Relaxed structures from a DFT study of the MnP-type NiSi(010) / 7 atomic planes of N-terminated rock-salt TiN(111) / bcc W(110) junction

They can include metastable forms and reference structures, such as a clean host or a free molecule. Learned potentials proposed many of the starting structures, and made any amorphous part.

The stack (N60Ni56Si56Ti45W79), relaxed in r2SCAN under constraints:
296
Lattice="7.687 0 0 1.9824 14.8598 0 0 0 43" pbc="T T F"
Si 1.626 0.151 6.5
Si 6.172 0.765 6.5
Ni 2.735 2.239 6.5
Ni 0.555 3.668 6.5
Si 5.965 3.866 6.5
Si 2.824 4.48 6.5
Ni 7.074 5.954 6.5
Ni 4.894 7.383 6.5
Si 2.617 7.581 6.5
Si 7.163 8.195 6.5
Ni 3.726 9.668 6.5
Ni 1.546 11.097 6.5
Si 6.956 11.296 6.5
Si 3.815 11.91 6.5
Ni 8.065 13.383 6.5
Ni 5.885 14.812 6.5
Ni 0.016 0.016 8.174
Si 4.266 1.489 8.174
Si 1.126 2.104 8.174
Ni 6.535 2.302 8.174
Ni 4.355 3.731 8.174
Si 0.918 5.204 8.174
Si 5.465 5.819 8.174
Ni 3.187 6.017 8.174
Ni 1.007 7.446 8.174
Si 5.257 8.919 8.174
Si 2.117 9.533 8.174
Ni 7.526 9.732 8.174
Ni 5.346 11.161 8.174
Si 1.91 12.634 8.174
Si 6.456 13.248 8.174
Ni 4.178 13.447 8.174
Si 1.626 0.151 9.849
Si 6.172 0.765 9.849
Ni 2.735 2.239 9.849
Ni 0.555 3.668 9.849
Si 5.965 3.866 9.849
Si 2.824 4.48 9.849
Ni 7.074 5.954 9.849
Ni 4.894 7.383 9.849
Si 2.617 7.581 9.849
Si 7.163 8.195 9.849
Ni 3.726 9.668 9.849
Ni 1.546 11.097 9.849
Si 6.956 11.296 9.849
Si 3.815 11.91 9.849
Ni 8.065 13.383 9.849
Ni 5.885 14.812 9.849
Ni 0.04 0.036 11.546
Si 4.311 1.524 11.482
Si 1.152 2.12 11.526
Ni 6.557 2.332 11.496
Ni 4.37 3.76 11.544
Si 0.906 5.212 11.536
Ni 3.164 6.021 11.535
Ni 8.641 7.439 11.517
Si 5.231 8.882 11.548
Si 2.062 9.482 11.472
Ni 7.486 9.725 11.525
Ni 5.337 11.147 11.491
Si 1.956 12.644 11.492
Si 6.456 13.226 11.496
Ni 4.197 13.449 11.491
Si 5.443 5.853 11.563
Ni 2.828 2.252 13.145
Ni 3.651 9.613 13.104
Ni 1.546 11.063 13.097
Ni 8.092 13.396 13.095
Ni 5.949 14.84 13.124
Si 1.736 0.172 13.15
Si 6.163 0.819 13.175
Ni 0.56 3.69 13.181
Si 2.847 4.483 13.24
Ni 7.011 5.974 13.229
Si 2.515 7.551 13.227
Si 7.051 8.255 13.237
Si 6.972 11.353 13.161
Si 3.877 11.842 13.175
Si 5.974 3.803 13.266
Ni 4.833 7.412 13.315
Ni 2.034 14.858 14.571
Si 1.245 2.158 14.748
Si 1.902 12.608 14.687
Si 2.072 9.478 14.844
Ni 4.205 13.378 14.787
Si 0.859 5.246 14.901
Si 5.363 5.744 14.908
Ni 3.087 5.995 14.909
Ni 8.489 7.519 14.89
Ni 7.487 9.839 14.885
Ni 5.569 11.355 14.938
Si 6.499 13.545 14.921
Ni 6.621 2.183 14.999
Ni 4.434 3.598 14.975
Si 4.896 9.219 15.029
Si 4.426 1.274 15.118
Ni 4.627 7.412 16.309
Ni 2.759 2.096 16.417
Ni 1.701 11.077 16.362
Si 7.29 11.85 16.439
Ni 7.865 14.776 16.373
Ni 0.757 3.683 16.47
Ni 6.925 5.987 16.453
Si 6.789 8.341 16.451
Si 3.989 11.558 16.484
Si 0.306 1.006 16.634
Si 6.121 3.725 16.575
Si 3.034 4.442 16.589
Si 2.191 7.258 16.594
Ni 2.529 13.49 16.615
Si 4.62 14.661 16.583
Ni 3.21 9.292 16.878
N 4.108 8.087 18.135
N 6.809 9.024 18.078
N 4.426 11.182 18.137
N 5.535 0.227 18.245
N 5.896 3.209 18.228
N 3.593 5.032 18.158
N 1.489 7.062 18.172
N 1.818 10.095 18.169
N 7.104 12.073 18.15
N 4.871 14.112 18.214
N 0.491 1.207 18.336
N 3.22 2.176 18.326
N 0.944 4.131 18.349
N 6.37 6.097 18.283
N 2.126 13.102 18.357
Ti 4.686 6.513 19.151
Ti 7.418 7.428 19.237
Ti 5.124 9.442 19.214
Ti 7.817 10.419 19.151
Ti 8.114 13.53 19.184
Ti 3.862 0.62 19.286
Ti 6.504 1.568 19.309
Ti 1.561 2.573 19.281
Ti 4.246 3.518 19.327
Ti 6.98 4.55 19.312
Ti 1.981 5.471 19.339
Ti 2.411 8.531 19.253
Ti 2.73 11.512 19.284
Ti 5.461 12.439 19.269
Ti 3.143 14.42 19.332
N 3.065 6.792 20.549
N 5.74 7.801 20.481
N 8.441 8.782 20.501
N 3.462 9.773 20.51
N 6.144 10.763 20.471
N 8.801 11.734 20.535
N 2.208 0.857 20.616
N 4.9 1.863 20.597
N 7.591 2.835 20.619
N 2.618 3.831 20.611
N 5.309 4.821 20.583
N 8.033 5.823 20.569
N 3.826 12.755 20.551
N 6.502 13.735 20.552
N 9.171 14.738 20.583
Ti 6.779 9.145 21.729
Ti 4.474 11.1 21.748
Ti 7.165 12.073 21.747
Ti 5.536 0.188 21.812
Ti 0.54 1.198 21.836
Ti 3.241 2.181 21.839
Ti 5.933 3.166 21.844
Ti 0.952 4.168 21.831
Ti 3.672 5.163 21.824
Ti 6.36 6.167 21.766
Ti 1.383 7.149 21.779
Ti 4.094 8.121 21.758
Ti 1.794 10.093 21.764
Ti 2.155 13.07 21.784
Ti 4.839 14.064 21.817
N 2.001 5.514 23.039
N 4.715 6.503 23.021
N 7.418 7.495 23.001
N 2.437 8.475 22.992
N 5.129 9.463 22.977
N 7.815 10.445 22.982
N 2.807 11.435 23
N 5.492 12.416 23.003
N 8.163 13.406 23.018
N 3.157 14.398 23.034
N 3.862 0.536 23.055
N 6.552 1.529 23.058
N 1.557 2.53 23.072
N 4.263 3.527 23.066
N 6.97 4.525 23.056
Ti 2.189 0.87 24.219
Ti 4.88 1.875 24.231
Ti 7.57 2.866 24.247
Ti 2.59 3.857 24.241
Ti 5.301 4.866 24.22
Ti 8.03 5.845 24.214
Ti 3.046 6.86 24.181
Ti 5.765 7.832 24.167
Ti 8.464 8.826 24.165
Ti 3.476 9.809 24.161
Ti 6.15 10.787 24.165
Ti 8.82 11.776 24.165
Ti 3.823 12.756 24.191
Ti 6.493 13.748 24.196
Ti 9.173 14.743 24.207
N 5.468 0.212 25.522
N 0.443 1.207 25.536
N 3.124 2.209 25.546
N 5.84 3.227 25.536
N 0.906 4.253 25.524
N 3.66 5.265 25.492
N 6.402 6.257 25.472
N 1.438 7.231 25.463
N 4.154 8.213 25.458
N 6.847 9.188 25.46
N 1.849 10.16 25.466
N 4.521 11.131 25.478
N 7.181 12.106 25.484
N 2.145 13.089 25.493
N 4.799 14.078 25.505
W 3.757 0.55 26.815
W 6.404 1.549 26.819
W 1.388 2.55 26.807
W 4.127 3.535 26.784
W 6.899 4.532 26.762
W 2.017 5.534 26.764
W 4.774 6.549 26.751
W 7.503 7.548 26.75
W 2.527 8.529 26.758
W 5.226 9.51 26.775
W 7.908 10.489 26.783
W 2.879 11.468 26.79
W 5.529 12.452 26.796
W 8.161 13.434 26.799
W 3.109 14.419 26.807
W 7.489 0.592 29.05
W 4.348 13.586 29.046
W 6.915 14.517 29.045
W 2.348 1.523 29.061
W 4.872 2.449 29.085
W 7.376 3.377 29.111
W 2.169 4.309 29.129
W 4.64 5.252 29.1
W 7.128 6.192 29.077
W 1.943 7.131 29.091
W 4.455 8.058 29.104
W 6.973 8.978 29.103
W 1.817 9.893 29.093
W 4.358 10.812 29.077
W 6.91 11.731 29.063
W 1.784 12.656 29.051
W 3.591 0.592 31.311
W 6.118 1.515 31.319
W 0.952 2.439 31.324
W 3.468 3.37 31.322
W 5.981 4.308 31.318
W 0.808 5.244 31.326
W 3.327 6.176 31.33
W 5.848 7.105 31.324
W 8.371 8.036 31.319
W 3.21 8.971 31.321
W 5.738 9.902 31.322
W 8.269 10.83 31.319
W 3.117 11.756 31.314
W 5.655 12.68 31.308
W 8.192 13.604 31.305
W 3.042 14.528 31.305
W 7.402 0.606 33.553
W 2.241 1.534 33.553
W 4.767 2.463 33.553
W 7.293 3.392 33.553
W 2.132 4.321 33.553
W 4.658 5.249 33.553
W 7.184 6.178 33.553
W 2.024 7.107 33.553
W 4.55 8.036 33.553
W 7.076 8.964 33.553
W 1.915 9.893 33.553
W 4.441 10.822 33.553
W 6.967 11.75 33.553
W 1.806 12.679 33.553
W 4.332 13.608 33.553
W 6.858 14.537 33.553
W 3.558 0.606 35.79
W 6.084 1.534 35.79
W 0.924 2.463 35.79
W 3.45 3.392 35.79
W 5.976 4.321 35.79
W 0.815 5.249 35.79
W 3.341 6.178 35.79
W 5.867 7.107 35.79
W 8.393 8.036 35.79
W 3.232 8.964 35.79
W 5.758 9.893 35.79
W 8.284 10.822 35.79
W 3.123 11.75 35.79
W 5.65 12.679 35.79
W 8.176 13.608 35.79
W 3.015 14.537 35.79

The stack (N60Ni56Si56Ti45W79), relaxed in r2SCAN under constraints:
296
Lattice="7.687 0 0 1.9824 14.8598 0 0 0 43" pbc="T T F"
Si 1.626 0.151 6.5
Si 6.172 0.765 6.5
Ni 2.735 2.239 6.5
Ni 0.555 3.668 6.5
Si 5.965 3.866 6.5
Si 2.824 4.48 6.5
Ni 7.074 5.954 6.5
Ni 4.894 7.383 6.5
Si 2.617 7.581 6.5
Si 7.163 8.195 6.5
Ni 3.726 9.668 6.5
Ni 1.546 11.097 6.5
Si 6.956 11.296 6.5
Si 3.815 11.91 6.5
Ni 8.065 13.383 6.5
Ni 5.885 14.812 6.5
Ni 0.016 0.016 8.174
Si 4.266 1.489 8.174
Si 1.126 2.104 8.174
Ni 6.535 2.302 8.174
Ni 4.355 3.731 8.174
Si 0.918 5.204 8.174
Si 5.465 5.819 8.174
Ni 3.187 6.017 8.174
Ni 1.007 7.446 8.174
Si 5.257 8.919 8.174
Si 2.117 9.533 8.174
Ni 7.526 9.732 8.174
Ni 5.346 11.161 8.174
Si 1.91 12.634 8.174
Si 6.456 13.248 8.174
Ni 4.178 13.447 8.174
Si 1.626 0.151 9.849
Si 6.172 0.765 9.849
Ni 2.735 2.239 9.849
Ni 0.555 3.668 9.849
Si 5.965 3.866 9.849
Si 2.824 4.48 9.849
Ni 7.074 5.954 9.849
Ni 4.894 7.383 9.849
Si 2.617 7.581 9.849
Si 7.163 8.195 9.849
Ni 3.726 9.668 9.849
Ni 1.546 11.097 9.849
Si 6.956 11.296 9.849
Si 3.815 11.91 9.849
Ni 8.065 13.383 9.849
Ni 5.885 14.812 9.849
Ni 0.04 0.033 11.546
Si 4.312 1.521 11.483
Si 1.153 2.118 11.527
Ni 6.558 2.331 11.497
Ni 4.37 3.758 11.544
Si 0.906 5.211 11.537
Ni 3.164 6.02 11.536
Ni 8.64 7.438 11.518
Si 5.231 8.881 11.55
Si 2.063 9.481 11.473
Ni 7.485 9.724 11.527
Ni 5.337 11.145 11.493
Si 1.956 12.641 11.494
Si 6.457 13.223 11.497
Ni 4.197 13.447 11.493
Si 5.444 5.851 11.563
Ni 2.83 2.248 13.144
Ni 3.65 9.609 13.11
Ni 1.546 11.059 13.099
Ni 8.092 13.391 13.099
Ni 5.951 14.835 13.125
Si 1.738 0.168 13.152
Si 6.165 0.814 13.175
Ni 0.561 3.687 13.181
Si 2.847 4.481 13.241
Ni 7.011 5.972 13.232
Si 2.513 7.55 13.228
Si 7.05 8.254 13.24
Si 6.971 11.347 13.167
Si 3.876 11.838 13.176
Si 5.976 3.8 13.266
Ni 4.831 7.408 13.314
Ni 2.036 14.849 14.573
Si 1.247 2.152 14.746
Si 1.902 12.599 14.694
Ni 4.204 13.371 14.788
Si 0.861 5.244 14.902
Si 5.361 5.74 14.909
Ni 3.088 5.995 14.908
Ni 8.487 7.517 14.893
Si 2.072 9.475 14.851
Ni 7.488 9.835 14.893
Ni 5.569 11.347 14.946
Si 6.498 13.535 14.924
Ni 6.624 2.176 14.998
Ni 4.434 3.589 14.971
Si 4.89 9.211 15.037
Si 4.431 1.265 15.117
Ni 4.626 7.403 16.322
Ni 2.762 2.085 16.417
Ni 1.705 11.07 16.373
Si 7.291 11.839 16.449
Ni 7.869 14.761 16.372
Ni 0.759 3.677 16.467
Ni 6.923 5.982 16.455
Si 6.788 8.337 16.457
Si 3.992 11.544 16.497
Si 0.317 0.991 16.629
Si 6.121 3.721 16.565
Si 3.034 4.439 16.58
Si 2.185 7.253 16.597
Ni 2.535 13.475 16.624
Si 4.628 14.646 16.584
Ni 3.206 9.279 16.89
N 6.812 9.014 18.092
N 5.547 0.205 18.248
N 5.897 3.2 18.221
N 3.591 5.025 18.157
N 1.489 7.057 18.181
N 4.11 8.082 18.151
N 1.823 10.083 18.19
N 4.434 11.168 18.154
N 7.112 12.055 18.164
N 4.883 14.09 18.216
N 0.5 1.188 18.334
N 3.226 2.162 18.324
N 0.946 4.128 18.346
N 6.37 6.098 18.285
N 2.139 13.076 18.367
Ti 4.69 6.508 19.164
Ti 7.42 7.426 19.243
Ti 5.128 9.43 19.229
Ti 7.824 10.404 19.173
Ti 8.125 13.51 19.192
Ti 3.864 0.604 19.275
Ti 6.507 1.553 19.292
Ti 1.561 2.564 19.267
Ti 4.249 3.51 19.313
Ti 6.981 4.546 19.292
Ti 1.986 5.463 19.335
Ti 2.418 8.517 19.27
Ti 2.738 11.489 19.306
Ti 5.471 12.419 19.281
Ti 3.148 14.401 19.328
N 5.736 7.793 20.5
N 8.441 8.772 20.526
N 3.467 9.762 20.538
N 6.153 10.751 20.498
N 2.227 0.835 20.606
N 4.911 1.845 20.584
N 7.595 2.818 20.601
N 2.616 3.818 20.599
N 5.303 4.811 20.574
N 8.023 5.813 20.57
N 3.054 6.784 20.559
N 8.818 11.717 20.559
N 3.846 12.736 20.569
N 6.523 13.715 20.561
N 9.191 14.717 20.581
Ti 5.565 0.174 21.818
Ti 0.562 1.179 21.835
Ti 3.252 2.167 21.833
Ti 5.941 3.156 21.834
Ti 0.947 4.153 21.827
Ti 3.656 5.151 21.829
Ti 6.344 6.149 21.784
Ti 1.369 7.131 21.807
Ti 4.08 8.109 21.796
Ti 6.774 9.122 21.771
Ti 1.796 10.082 21.805
Ti 4.49 11.081 21.793
Ti 7.187 12.055 21.787
Ti 2.181 13.051 21.814
Ti 4.869 14.048 21.834
N 3.894 0.526 23.033
N 6.574 1.516 23.027
N 1.57 2.509 23.035
N 4.265 3.502 23.03
N 6.956 4.499 23.024
N 1.977 5.488 23.019
N 4.686 6.48 23.018
N 7.391 7.476 23.009
N 2.421 8.456 23.018
N 5.127 9.447 23.009
N 7.827 10.431 23.014
N 2.833 11.42 23.026
N 5.527 12.406 23.016
N 8.201 13.397 23.021
N 3.195 14.392 23.024
Ti 2.227 0.879 24.188
Ti 4.906 1.87 24.191
Ti 7.584 2.859 24.187
Ti 2.587 3.845 24.183
Ti 5.284 4.839 24.169
Ti 7.991 5.818 24.172
Ti 3.007 6.812 24.168
Ti 5.728 7.798 24.165
Ti 8.436 8.794 24.168
Ti 3.472 9.792 24.174
Ti 6.167 10.786 24.179
Ti 8.857 11.784 24.174
Ti 3.867 12.776 24.185
Ti 6.541 13.764 24.183
Ti 9.219 14.756 24.185
N 5.56 0.259 25.585
N 0.524 1.245 25.587
N 3.184 2.23 25.59
N 5.857 3.209 25.587
N 0.856 4.187 25.581
N 3.557 5.162 25.578
N 6.273 6.14 25.567
N 1.315 7.119 25.568
N 4.07 8.12 25.585
N 6.831 9.128 25.607
N 1.887 10.143 25.616
N 4.593 11.148 25.612
N 7.266 12.145 25.599
N 2.241 13.14 25.59
N 4.893 14.127 25.584
W 2.183 0.896 26.932
W 4.828 1.877 26.932
W 7.489 2.862 26.929
W 2.481 3.844 26.921
W 5.182 4.828 26.906
W 7.893 5.821 26.895
W 2.949 6.825 26.893
W 5.727 7.837 26.897
W 8.536 8.835 26.899
W 3.621 9.829 26.913
W 6.343 10.818 26.933
W 9.005 11.813 26.933
W 3.955 12.808 26.935
W 6.586 13.793 26.933
W 9.218 14.773 26.931
W 5.927 0.71 29.183
W 0.8 1.637 29.197
W 3.349 2.56 29.215
W 5.885 3.479 29.235
W 0.72 4.397 29.247
W 3.234 5.315 29.244
W 5.746 6.246 29.221
W 8.253 7.183 29.213
W 3.052 8.121 29.241
W 8.001 9.997 29.243
W 2.821 10.92 29.209
W 5.353 11.846 29.185
W 7.905 12.777 29.174
W 2.779 13.709 29.173
W 5.345 14.64 29.175
W 5.52 9.066 29.264
W 2.049 0.691 31.44
W 4.586 1.615 31.448
W 1.583 11.856 31.447
W 4.111 12.779 31.439
W 6.644 13.702 31.434
W 9.181 14.626 31.435
W 7.12 2.542 31.455
W 1.963 3.471 31.459
W 4.49 4.404 31.457
W 7.014 5.341 31.456
W 1.849 6.271 31.463
W 4.369 7.199 31.468
W 6.886 8.131 31.46
W 1.713 9.067 31.452
W 4.227 10.004 31.453
W 6.746 10.934 31.453
W 5.891 0.696 33.687
W 0.731 1.625 33.687
W 3.257 2.554 33.687
W 5.783 3.483 33.687
W 0.622 4.411 33.687
W 3.148 5.34 33.687
W 5.674 6.269 33.687
W 8.2 7.197 33.687
W 3.039 8.126 33.687
W 5.565 9.055 33.687
W 8.091 9.984 33.687
W 2.93 10.912 33.687
W 5.456 11.841 33.687
W 7.983 12.77 33.687
W 2.822 13.699 33.687
W 5.348 14.627 33.687
W 2.048 0.696 35.924
W 4.574 1.625 35.924
W 7.1 2.554 35.924
W 1.939 3.483 35.924
W 4.465 4.411 35.924
W 6.991 5.34 35.924
W 1.83 6.269 35.924
W 4.357 7.197 35.924
W 6.883 8.126 35.924
W 1.722 9.055 35.924
W 4.248 9.984 35.924
W 6.774 10.912 35.924
W 1.613 11.841 35.924
W 4.139 12.77 35.924
W 6.665 13.699 35.924
W 9.191 14.627 35.924

The stack (N60Ni57Si57Ti45W79), relaxed in r2SCAN under constraints:
298
Lattice="7.687 0 0 1.9824 14.8598 0 0 0 43" pbc="T T F"
Si 1.626 0.151 6.5
Si 6.172 0.765 6.5
Ni 2.735 2.239 6.5
Ni 0.555 3.668 6.5
Si 5.965 3.866 6.5
Si 2.824 4.48 6.5
Ni 7.074 5.954 6.5
Ni 4.894 7.383 6.5
Si 2.617 7.581 6.5
Si 7.163 8.195 6.5
Ni 3.726 9.668 6.5
Ni 1.546 11.097 6.5
Si 6.956 11.296 6.5
Si 3.815 11.91 6.5
Ni 8.065 13.383 6.5
Ni 5.885 14.812 6.5
Ni 0.016 0.016 8.174
Si 4.266 1.489 8.174
Si 1.126 2.104 8.174
Ni 6.535 2.302 8.174
Ni 4.355 3.731 8.174
Si 0.918 5.204 8.174
Si 5.465 5.819 8.174
Ni 3.187 6.017 8.174
Ni 1.007 7.446 8.174
Si 5.257 8.919 8.174
Si 2.117 9.533 8.174
Ni 7.526 9.732 8.174
Ni 5.346 11.161 8.174
Si 1.91 12.634 8.174
Si 6.456 13.248 8.174
Ni 4.178 13.447 8.174
Si 1.626 0.151 9.849
Si 6.172 0.765 9.849
Ni 2.735 2.239 9.849
Ni 0.555 3.668 9.849
Si 5.965 3.866 9.849
Si 2.824 4.48 9.849
Ni 7.074 5.954 9.849
Ni 4.894 7.383 9.849
Si 2.617 7.581 9.849
Si 7.163 8.195 9.849
Ni 3.726 9.668 9.849
Ni 1.546 11.097 9.849
Si 6.956 11.296 9.849
Si 3.815 11.91 9.849
Ni 8.065 13.383 9.849
Ni 5.885 14.812 9.849
Ni 7.666 0.001 11.484
Si 4.209 1.465 11.547
Si 1.062 2.087 11.485
Ni 6.483 2.295 11.535
Ni 4.331 3.724 11.506
Si 0.978 5.243 11.493
Si 5.45 5.792 11.496
Ni 1.022 7.47 11.519
Si 5.268 8.927 11.524
Si 2.148 9.513 11.526
Ni 7.538 9.734 11.51
Ni 5.355 11.172 11.531
Si 1.943 12.642 11.491
Si 6.442 13.264 11.54
Ni 4.175 13.452 11.51
Ni 3.188 6.034 11.56
Si 6.057 0.708 13.133
Ni 2.65 2.221 13.105
Ni 0.525 3.745 13.089
Ni 7.064 5.951 13.132
Ni 1.584 11.104 13.097
Si 1.569 0.049 13.21
Si 5.885 3.881 13.228
Ni 4.907 7.354 13.181
Si 7.177 8.179 13.185
Ni 3.77 9.688 13.203
Si 7.007 11.257 13.205
Si 3.887 11.929 13.24
Ni 8.069 13.366 13.167
Si 3.077 4.471 13.319
Si 2.644 7.637 13.255
Ni 5.828 14.818 13.294
Si 0.828 2.019 14.433
Si 1.03 5.499 14.705
Ni 6.229 2.156 14.759
Si 1.91 12.618 14.812
Ni 7.61 0.004 14.939
Si 5.284 8.894 14.864
Ni 7.477 9.616 14.875
Ni 5.507 11.16 14.895
Si 6.502 13.205 14.889
Si 3.919 1.706 15.037
Si 5.63 5.978 14.987
Ni 3.206 6.057 15.039
Ni 1.141 7.653 14.992
Si 2.122 9.913 15.007
Ni 4.149 13.424 14.98
Ni 4.608 3.968 15.216
Ni 2.164 3.591 15.332
Ni 7.131 4.224 15.418
Ni 5.782 14.74 16.402
Si 5.935 0.697 16.468
Ni 0.313 2.007 16.512
Ni 4.788 7.396 16.472
Si 7.089 7.614 16.469
Ni 4.021 9.816 16.496
Ni 8.076 13.296 16.49
Si 2.576 8.09 16.613
Si 7.52 11.04 16.567
Ni 2.203 11.501 16.662
Si 4.53 12.043 16.719
Si 3.403 14.821 16.688
Ni 2.701 1.904 17.142
Si 5.725 3.385 17.188
Si 3.416 5.19 17.192
Si 0.718 4.191 17.284
N 6.112 1.754 17.946
N 4.136 3.718 18.082
N 1.82 5.323 18.101
N 6.813 4.414 18.233
N 4.333 6.39 18.212
N 7.138 7.474 18.208
N 7.401 10.502 18.228
N 3.592 0.581 18.287
N 1.263 2.674 18.258
N 2.072 8.373 18.263
N 4.727 9.512 18.295
N 5.115 12.442 18.291
N 2.909 14.439 18.32
N 7.859 13.507 18.38
N 2.47 11.494 18.47
Ti 5.333 7.894 19.17
Ti 8.079 8.872 19.315
Ti 3.083 9.855 19.288
Ti 8.46 11.897 19.281
Ti 6.169 13.862 19.273
Ti 1.944 0.944 19.439
Ti 4.61 1.875 19.441
Ti 7.707 5.913 19.415
Ti 2.7 6.853 19.446
Ti 5.764 10.808 19.396
Ti 8.93 14.727 19.431
Ti 7.364 2.836 19.543
Ti 2.395 3.83 19.531
Ti 5.102 4.894 19.519
Ti 3.476 12.82 19.451
N 5.238 0.273 20.632
N 0.701 4.213 20.65
N 6.086 6.234 20.621
N 1.055 7.196 20.614
N 3.756 8.157 20.599
N 6.429 9.151 20.562
N 1.422 10.14 20.615
N 6.808 12.143 20.638
N 0.266 1.222 20.677
N 2.983 2.22 20.683
N 5.681 3.222 20.662
N 3.397 5.207 20.658
N 4.124 11.139 20.654
N 1.81 13.155 20.66
N 4.536 14.134 20.667
Ti 7.095 7.543 21.809
Ti 2.087 8.5 21.849
Ti 4.78 9.496 21.838
Ti 3.579 0.602 21.886
Ti 6.279 1.607 21.906
Ti 1.307 2.575 21.887
Ti 4.02 3.571 21.873
Ti 6.73 4.551 21.896
Ti 1.722 5.551 21.886
Ti 4.426 6.53 21.861
Ti 7.462 10.498 21.866
Ti 2.452 11.469 21.868
Ti 5.154 12.476 21.91
Ti 7.825 13.477 21.868
Ti 2.84 14.49 21.913
N 7.343 2.911 23.148
N 2.365 3.91 23.141
N 5.064 4.902 23.125
N 7.749 5.9 23.103
N 2.76 6.876 23.09
N 5.436 7.869 23.094
N 8.108 8.855 23.085
N 3.097 9.842 23.089
N 5.782 10.821 23.088
N 8.463 11.829 23.105
N 3.466 12.819 23.121
N 6.165 13.817 23.136
N 8.862 14.806 23.147
N 1.913 0.934 23.161
N 4.625 1.927 23.155
Ti 5.221 0.252 24.335
Ti 2.957 2.253 24.329
Ti 5.667 3.267 24.314
Ti 0.688 4.256 24.3
Ti 3.405 5.269 24.301
Ti 6.107 6.253 24.282
Ti 1.089 7.229 24.269
Ti 3.751 8.22 24.259
Ti 6.439 9.206 24.264
Ti 1.427 10.188 24.269
Ti 4.12 11.16 24.279
Ti 6.786 12.153 24.277
Ti 1.801 13.131 24.298
Ti 4.498 14.128 24.331
Ti 0.239 1.258 24.352
N 3.504 0.654 25.618
N 6.254 1.678 25.596
N 1.322 2.684 25.58
N 4.046 3.662 25.568
N 6.764 4.647 25.563
N 1.778 5.63 25.562
N 4.477 6.609 25.565
N 7.15 7.581 25.573
N 2.128 8.55 25.572
N 4.785 9.523 25.577
N 7.44 10.51 25.578
N 2.407 11.49 25.594
N 5.066 12.479 25.61
N 7.737 13.471 25.623
N 2.748 14.479 25.618
W 1.789 0.947 26.85
W 4.59 1.948 26.855
W 7.37 2.962 26.85
W 2.424 3.973 26.852
W 5.139 4.96 26.853
W 7.845 5.944 26.869
W 2.854 6.925 26.879
W 5.52 7.905 26.887
W 8.172 8.891 26.886
W 3.124 9.865 26.888
W 5.76 10.848 26.889
W 8.387 11.835 26.895
W 3.336 12.833 26.895
W 5.996 13.83 26.89
W 8.707 14.822 26.868
W 4.453 9.108 29.144
W 7.019 10.035 29.136
W 1.9 10.966 29.131
W 4.463 11.898 29.133
W 7.015 12.829 29.142
W 4.881 0.747 29.215
W 7.353 1.686 29.203
W 2.144 2.629 29.172
W 4.638 3.57 29.172
W 7.145 4.505 29.191
W 1.972 5.429 29.197
W 4.497 6.347 29.191
W 7.033 7.267 29.176
W 1.895 8.183 29.159
W 1.861 13.756 29.16
W 4.374 14.68 29.187
W 0.985 0.75 31.408
W 3.498 1.687 31.412
W 6.015 2.621 31.419
W 0.848 3.551 31.416
W 3.37 4.48 31.409
W 5.894 5.416 31.41
W 8.42 6.35 31.413
W 3.263 7.279 31.411
W 5.796 8.206 31.406
W 8.334 9.131 31.399
W 3.185 10.054 31.395
W 5.722 10.978 31.393
W 8.256 11.901 31.397
W 3.098 12.825 31.404
W 5.622 13.747 31.412
W 8.141 14.674 31.414
W 4.816 0.768 33.642
W 7.342 1.696 33.642
W 2.181 2.625 33.642
W 4.707 3.554 33.642
W 7.233 4.483 33.642
W 2.073 5.411 33.642
W 4.599 6.34 33.642
W 7.125 7.269 33.642
W 1.964 8.198 33.642
W 4.49 9.126 33.642
W 7.016 10.055 33.642
W 1.855 10.984 33.642
W 4.381 11.913 33.642
W 6.907 12.841 33.642
W 9.433 13.77 33.642
W 4.272 14.699 33.642
W 0.973 0.768 35.879
W 3.499 1.696 35.879
W 6.025 2.625 35.879
W 0.864 3.554 35.879
W 3.39 4.483 35.879
W 5.916 5.411 35.879
W 8.442 6.34 35.879
W 3.281 7.269 35.879
W 5.807 8.198 35.879
W 8.333 9.126 35.879
W 3.172 10.055 35.879
W 5.699 10.984 35.879
W 8.225 11.913 35.879
W 3.064 12.841 35.879
W 5.59 13.77 35.879
W 8.116 14.699 35.879
